Relaxed surfaces of Ba3Gd4O9 (R32)

Miller indices refer to the conventional cell with roughly a = 6.2 Å, c = 25.9 Å. A slab's termination, or an adsorbate's site, needn't be the most stable one. Unless it was free, the lattice is the bulk crystal's, which may come from another functional.

A (01-12) slab (9 Ba, 12 Gd and 27 O atoms), relaxed in r2SCAN with the first 19 atoms held:
48
Lattice="6.1662 0 0 0 9.312 0 0 0 29.9821" pbc="T T F"
O 2.628 1.3 12.213
O 0.453 7.271 12.834
Ba 3.083 7.271 12.834
O 2.628 3.929 13.456
Ba 0 4.612 13.661
O 4.914 0.389 14.415
Gd 3.083 1.672 14.371
O 4.398 6.4 14.939
Gd 0 7.819 14.988
O 1.707 0.088 15.144
O 4.79 3.1 15.46
Gd 3.083 4.681 15.616
O 1.315 6.1 15.664
Gd 0 1.515 16.232
O 1.831 2.798 16.188
Ba 3.083 7.887 16.942
O 5.711 8.571 17.148
Ba 0 5.229 17.769
O 3.536 5.229 17.769
O 3.642 9.022 7.964
Ba 5.965 0.362 8.16
Ba 3.142 6.644 8.623
O 5.521 5.76 8.656
Gd 6.088 3.842 9.624
O 1.512 2.295 9.699
Gd 2.975 0.544 9.913
O 1.168 8.454 9.907
O 4.669 2.103 9.96
O 1.658 5.131 10.576
Gd 6.126 6.771 10.671
O 4.321 8.12 10.739
Gd 3.004 3.493 11.302
O 4.945 4.693 11.364
Ba 6.127 0.663 11.998
O 0.033 2.04 18.401
Ba 2.809 2.577 18.692
O 1.906 7.813 19.25
Gd 6.053 8.946 19.293
O 1.251 4.358 20.045
Gd 3.081 5.722 20.056
O 4.345 0.966 20.203
O 4.814 7.335 20.184
Gd 5.957 2.588 20.503
O 4.531 4.239 20.765
O 1.165 0.829 20.873
Gd 2.88 8.779 20.996
Ba 6.164 6.013 21.861
O 2.381 6.825 21.926

A (01-12) slab (18 Ba, 24 Gd and 54 O atoms), relaxed in r2SCAN with the first 40 atoms held:
96
Lattice="6.1662 0 0 0 18.6241 0 0 0 30.6032" pbc="T T F"
O 2.628 1.3 12.213
O 2.628 10.612 12.213
O 0.453 7.271 12.834
Ba 3.083 7.271 12.834
O 0.453 16.583 12.834
Ba 3.083 16.583 12.834
O 2.628 3.929 13.456
O 2.628 13.241 13.456
Ba 0 4.612 13.661
Ba 0 13.924 13.661
O 4.914 0.389 14.415
Gd 3.083 1.672 14.371
O 4.914 9.701 14.415
Gd 3.083 10.984 14.371
O 4.398 6.4 14.939
O 4.398 15.712 14.939
Gd 0 7.819 14.988
Gd 0 17.131 14.988
O 1.707 0.088 15.144
O 1.707 9.4 15.144
O 4.79 3.1 15.46
O 4.79 12.412 15.46
Gd 3.083 4.681 15.616
Gd 3.083 13.993 15.616
O 1.315 6.1 15.664
O 1.315 15.412 15.664
Gd 0 1.515 16.232
O 1.831 2.798 16.188
Gd 0 10.827 16.232
O 1.831 12.11 16.188
Ba 3.083 7.887 16.942
Ba 3.083 17.199 16.942
O 5.711 8.571 17.148
O 5.711 17.883 17.148
Ba 0 5.229 17.769
O 3.536 5.229 17.769
Ba 0 14.541 17.769
O 3.536 14.541 17.769
O 5.711 1.887 18.39
O 5.711 11.199 18.39
O 3.665 18.403 7.953
Ba 5.987 0.424 8.143
O 5.481 15.076 8.648
Ba 3.136 15.993 8.571
O 5.511 5.724 8.683
Ba 3.095 6.451 8.912
Gd 6.034 13.124 9.587
O 1.534 2.333 9.694
Gd 6.078 3.858 9.685
Gd 2.98 0.545 9.911
O 1.154 17.812 9.878
O 4.672 2.128 10.039
O 1.513 8.277 9.95
O 1.462 11.68 10.01
Gd 2.93 9.977 10.122
O 4.509 11.58 10.072
O 1.711 14.558 10.474
O 1.654 5.13 10.612
Gd 6.156 6.859 10.626
O 4.375 8.224 10.644
Gd 6.127 16.085 10.636
O 4.315 17.454 10.744
Gd 3.007 3.463 11.324
Gd 2.994 12.946 11.303
O 4.875 4.802 11.355
O 5 14.074 11.366
Ba 6.08 10.048 11.879
Ba 6.123 0.634 12.001
Ba 3.039 2.554 18.602
Ba 2.996 11.763 18.724
O 1.917 7.738 19.237
O 1.792 17.01 19.248
Gd 6.076 8.865 19.3
Gd 6.091 18.349 19.279
O 1.232 4.356 19.859
Gd 3.044 5.727 19.967
O 1.292 13.588 19.959
Gd 3.073 14.952 19.977
O 4.737 16.682 19.991
O 4.794 7.253 20.13
O 1.424 10.231 20.533
Gd 6.012 11.835 20.481
O 1.588 1.058 20.564
O 4.543 10.133 20.592
Gd 6.063 2.642 20.693
O 4.237 4 20.726
O 4.596 13.535 20.653
O 4.616 0.855 20.91
Gd 2.994 17.954 20.919
Gd 2.95 8.688 21.016
Ba 0.012 15.361 21.692
O 2.428 16.088 21.921
Ba 0.052 5.819 22.032
O 2.398 6.735 21.956
Ba 2.904 2.764 22.46
O 0.582 3.409 22.65

A (02-27) slab (15 Ba, 20 Gd and 45 O atoms), relaxed in r2SCAN:
80
Lattice="6.1662 0 0 3.0831 21.2465 0 0 0 25.6066" pbc="T T F"
O 7.328 12.962 8.335
O 2.463 2.273 8.414
O 6.714 6.231 8.402
Gd 6.094 14.895 8.421
Ba 6.461 8.658 8.53
O 2.82 9.404 8.548
Gd 2.903 11.831 8.47
O 7.616 16.547 8.545
Gd 2.992 18.086 8.536
Ba 6.314 3.129 8.581
O 4.529 16.516 8.718
O 4.363 19.993 8.678
Gd 2.973 0.086 8.804
Ba 3.127 6.394 8.763
O 4.407 13.314 8.88
O 7.581 19.791 9.148
O 4.981 1.398 9.99
O 4.369 4.668 10.19
Ba 6.071 17.825 10.298
Ba 3.048 15.031 10.388
Gd 3.064 20.756 10.434
Gd 3.186 2.76 10.53
O 4.93 7.855 10.452
Gd 6.202 5.923 10.627
O 2.567 11.49 10.557
O 6.423 14.96 10.593
O 2.084 0.559 10.796
Gd 3.203 9.273 10.849
Ba 6.093 12.28 10.754
O 3.157 18.286 10.78
O 1.331 4.085 10.864
O 1.748 7.497 10.885
O 4.87 10.272 12.183
O 4.321 13.688 12.54
Ba 3.132 5.641 12.568
Gd 6.29 8.621 12.613
O 8.855 20.544 12.697
O 3.578 2.811 12.804
O 2.025 9.69 12.795
Gd 3.04 11.855 12.801
Gd 6.131 14.987 12.801
O 5.128 17.146 12.811
Ba 6.233 2.954 12.935
O 5.802 6.218 12.895
Gd 3.213 18.193 12.975
Ba 6.22 21.22 13.012
O 7.4 13.144 13.08
O 7.961 16.55 13.437
O 4.847 19.347 14.724
O 1.347 1.514 14.759
O 2.099 5.037 14.814
O 6.239 8.502 14.817
Gd 6.295 17.563 14.764
Ba 3.017 14.555 14.854
Gd 3.128 20.906 14.932
O 3.331 11.854 15.011
Gd 3.219 2.829 15.082
O 5.661 15.338 15.051
Gd 6.14 6.074 15.166
Ba 6.12 11.83 15.212
O 8.022 18.978 15.19
Ba 2.98 9.018 15.28
O 4.387 0.918 15.394
O 5.121 4.078 15.449
O 4.473 6.999 16.435
O 7.502 13.523 16.735
Gd 2.92 5.516 16.825
Ba 6.223 20.461 16.817
O 7.592 10.306 16.867
Ba 6.358 2.392 17.038
O 1.228 6.808 16.978
Gd 6.061 8.745 17.056
O 4.509 10.258 17.059
Gd 5.988 15 17.137
O 5.886 17.42 17.062
Ba 3.392 18.223 17.095
O 2.521 3.316 17.196
Gd 3.002 11.928 17.18
O 3.639 20.668 17.186
O 4.27 13.827 17.254

A (01-15) slab (9 Ba, 12 Gd and 27 O atoms), relaxed in r2SCAN:
48
Lattice="6.1662 0 0 3.0831 12.3795 0 0 0 26.3904" pbc="T T F"
O 0.944 1.924 7.928
Gd 6.102 3.766 8.002
O 7.363 5.452 8.312
Gd 2.991 6.628 8.831
O 2.461 8.817 8.796
O 4.342 4.826 8.882
Ba 6.31 9.713 9.05
O 3.66 0.097 9.482
Ba 6.192 0.274 9.603
Ba 2.812 2.597 9.551
O 4.898 7.614 10.103
O 6.418 3.44 10.226
Gd 6.161 5.813 10.383
O 2.044 6.706 10.835
Gd 3.18 8.941 10.974
O 4.434 10.783 10.975
O 7.498 10.112 11.538
Gd 6.243 12.012 11.585
O 1.886 1.535 11.941
O 4.874 1.1 12.374
Gd 6.315 2.86 12.412
O 5.77 5.259 12.49
Ba 3.168 5.698 12.953
O 3.609 8.543 13.199
Ba 6.234 8.576 13.227
Ba 3.168 11.391 13.436
O 5.78 11.808 13.902
Gd 3.232 1.843 13.978
O 1.796 3.607 14.014
O 4.974 3.159 14.459
Gd 6.243 5.072 14.802
O 7.491 6.976 14.864
O 4.432 6.294 15.421
Gd 3.181 8.137 15.423
O 8.207 10.374 15.555
Gd 6.158 11.276 16.016
O 3.321 1.272 16.168
O 4.905 9.465 16.275
Ba 5.9 2.105 16.839
Ba 3.111 4.414 16.775
O 6.745 4.602 16.905
Ba 6.313 7.36 17.345
O 4.35 12.247 17.513
O 2.463 8.269 17.6
Gd 2.99 10.454 17.558
O 7.37 11.642 18.077
Gd 3.021 0.942 18.396
O 4.035 2.778 18.466

A (10-17) slab (12 Ba, 16 Gd and 36 O atoms), relaxed in r2SCAN with the first 26 atoms held:
64
Lattice="6.1662 0 0 -3.0831 15.1425 0 0 0 27.7812" pbc="T T F"
O 2.628 6.451 12.01
Gd 3.083 8.638 12.101
Ba 3.083 12.957 12.112
Gd 3.083 4.181 12.291
Ba 0 1.96 12.373
O 3.536 1.96 12.373
Gd 0 14.882 12.456
Ba 0 6.106 12.635
Gd 0 10.425 12.646
O -0.455 12.612 12.737
O -1.252 8.412 13.364
O 1.315 3.835 13.668
O 1.707 9.06 13.812
O 1.707 14.397 13.969
O 4.398 4.48 14.113
O -1.252 15.045 14.417
O -0.455 10.845 15.045
Ba 3.083 2.209 15.146
Gd 0 13.032 15.135
Gd 0 8.575 15.325
O 0.453 6.354 15.408
Ba 3.083 6.354 15.408
Gd 0 4.134 15.491
Ba 3.083 10.5 15.67
Gd 3.083 14.819 15.68
O 5.711 1.864 15.771
Ba 0.637 7.878 7.984
O 1.774 5.503 8.197
O 0.95 10.455 8.355
O 5.771 1.921 8.79
O -0.95 6.245 8.824
Gd 0.109 4.227 9.064
O 3.488 12.72 9.222
Gd 3.045 14.925 9.326
Gd 2.814 10.492 9.407
Ba 3.238 2.033 9.675
Gd 3.238 6.065 9.65
O 2.704 8.256 9.733
Ba -0.147 12.248 9.677
O 1.31 14.642 10.538
O 1.531 3.812 10.648
O 4.551 4.207 10.589
O 1.292 0.034 11.004
O -1.641 10.338 11.154
O 1.718 10.793 11.309
O 1.718 12.664 16.472
O -1.641 13.118 16.628
O 4.376 8.281 16.777
O 4.614 4.502 17.134
O 1.467 4.108 17.193
O 1.31 8.815 17.243
O 5.787 0.058 18.049
Gd 0.154 2.25 18.131
Ba 0.155 6.281 18.107
Ba -0.147 11.209 18.104
Gd 2.814 12.965 18.374
Gd 3.045 8.532 18.456
O 3.488 10.737 18.559
Gd 3.192 4.087 18.717
O 2.133 2.07 18.957
O 2.688 6.394 18.991
O 0.95 13.001 19.427
O 4.857 2.811 19.585
Ba 3.72 0.436 19.797
